Relaxed structures: Nb6PdGa

In Nb6PdGa, one Ga atom in 4 was replaced by Si or In. All runs used one cell of 32 atoms, in which the atoms and the lattice relaxed.

Nb6PdGa (Pm-3), relaxed in BEEF-vdW (VASP):
{"group": "Pm-3", "cell": {"a": 5.192}, "sites": [["Ga", "1b", 0.5, 0.5, 0.5], ["Nb", "6g", 0, 0.2478, 0.5], ["Pd", "1a", 0, 0, 0]]}

Nb6PdGa (Pm-3), relaxed in HSE12s (our DFT code):
{"group": "Pm-3", "cell": {"a": 5.148}, "sites": [["Ga", "1b", 0.5, 0.5, 0.5], ["Nb", "6g", 0, 0.2465, 0.5], ["Pd", "1a", 0, 0, 0]]}

Nb6PdGa (Pm-3), relaxed in HSE06 (our DFT code):
{"group": "Pm-3", "cell": {"a": 5.149}, "sites": [["Ga", "1b", 0.5, 0.5, 0.5], ["Nb", "6g", 0, 0.2458, 0.5], ["Pd", "1a", 0, 0, 0]]}

Si substituting for Ga in Nb6PdGa (Pm-3), 1 in 4, relaxed in r2SCAN (our DFT code):
{"group": "Im-3", "cell": {"a": 10.326}, "sites": [["Ga", "6b", 0, 0, 0.5], ["Nb", "24g", 0, 0.2423, 0.1263], ["Nb", "24g", 0, 0.2528, 0.3747], ["Pd", "8c", 0.25, 0.25, 0.25], ["Si", "2a", 0, 0, 0]]}

Si substituting for Ga in Nb6PdGa (Pm-3), 1 in 4, relaxed in PBEsol (our DFT code):
{"group": "Im-3", "cell": {"a": 10.242}, "sites": [["Ga", "6b", 0, 0, 0.5], ["Nb", "24g", 0, 0.2434, 0.1261], ["Nb", "24g", 0, 0.2526, 0.3747], ["Pd", "8c", 0.25, 0.25, 0.25], ["Si", "2a", 0, 0, 0]]}

Si substituting for Ga in Nb6PdGa (Pm-3), 1 in 4, relaxed in BEEF-vdW (VASP):
{"group": "Im-3", "cell": {"a": 10.372}, "sites": [["Ga", "6b", 0, 0, 0.5], ["Nb", "24g", 0, 0.2426, 0.1256], ["Nb", "24g", 0, 0.2527, 0.3751], ["Pd", "8c", 0.25, 0.25, 0.25], ["Si", "2a", 0, 0, 0]]}

Si substituting for Ga in Nb6PdGa (Pm-3), 1 in 4, relaxed in r2SCAN+rVV10 (our DFT code):
{"group": "Im-3", "cell": {"a": 10.297}, "sites": [["Ga", "6b", 0, 0, 0.5], ["Nb", "24g", 0, 0.2428, 0.1263], ["Nb", "24g", 0, 0.2525, 0.3746], ["Pd", "8c", 0.25, 0.25, 0.25], ["Si", "2a", 0, 0, 0]]}

Si substituting for Ga in Nb6PdGa (Pm-3), 1 in 4, relaxed in HSE06 (our DFT code):
{"group": "Im-3", "cell": {"a": 10.298}, "sites": [["Ga", "6b", 0, 0, 0.5], ["Nb", "24g", 0, 0.2395, 0.1271], ["Nb", "24g", 0, 0.2538, 0.375], ["Pd", "8c", 0.25, 0.25, 0.25], ["Si", "2a", 0, 0, 0]]}

In substituting for Ga in Nb6PdGa (Pm-3), 1 in 4, relaxed in r2SCAN (our DFT code):
{"group": "Im-3", "cell": {"a": 10.372}, "sites": [["Ga", "6b", 0, 0, 0.5], ["In", "2a", 0, 0, 0], ["Nb", "24g", 0, 0.2465, 0.3738], ["Nb", "24g", 0, 0.2592, 0.1275], ["Pd", "8c", 0.25, 0.25, 0.25]]}

In substituting for Ga in Nb6PdGa (Pm-3), 1 in 4, relaxed in PBEsol (our DFT code):
{"group": "Im-3", "cell": {"a": 10.287}, "sites": [["Ga", "6b", 0, 0, 0.5], ["In", "2a", 0, 0, 0], ["Nb", "24g", 0, 0.2465, 0.3737], ["Nb", "24g", 0, 0.2585, 0.1275], ["Pd", "8c", 0.25, 0.25, 0.25]]}

In substituting for Ga in Nb6PdGa (Pm-3), 1 in 4, relaxed in BEEF-vdW (VASP):
{"group": "Im-3", "cell": {"a": 10.422}, "sites": [["Ga", "6b", 0, 0, 0.5], ["In", "2a", 0, 0, 0], ["Nb", "24g", 0, 0.2465, 0.3742], ["Nb", "24g", 0, 0.2589, 0.127], ["Pd", "8c", 0.25, 0.25, 0.25]]}

In substituting for Ga in Nb6PdGa (Pm-3), 1 in 4, relaxed in r2SCAN+rVV10 (our DFT code):
{"group": "Im-3", "cell": {"a": 10.343}, "sites": [["Ga", "6b", 0, 0, 0.5], ["In", "2a", 0, 0, 0], ["Nb", "24g", 0, 0.2469, 0.3738], ["Nb", "24g", 0, 0.2586, 0.1275], ["Pd", "8c", 0.25, 0.25, 0.25]]}

In substituting for Ga in Nb6PdGa (Pm-3), 1 in 4, relaxed in HSE12s (our DFT code):
{"group": "Im-3", "cell": {"a": 10.333}, "sites": [["Ga", "6b", 0, 0, 0.5], ["In", "2a", 0, 0, 0], ["Nb", "24g", 0, 0.2462, 0.3738], ["Nb", "24g", 0, 0.2605, 0.1275], ["Pd", "8c", 0.25, 0.25, 0.25]]}

In substituting for Ga in Nb6PdGa (Pm-3), 1 in 4, relaxed in HSE06 (our DFT code):
{"group": "Im-3", "cell": {"a": 10.338}, "sites": [["Ga", "6b", 0, 0, 0.5], ["In", "2a", 0, 0, 0], ["Nb", "24g", 0, 0.246, 0.3737], ["Nb", "24g", 0, 0.2608, 0.1276], ["Pd", "8c", 0.25, 0.25, 0.25]]}
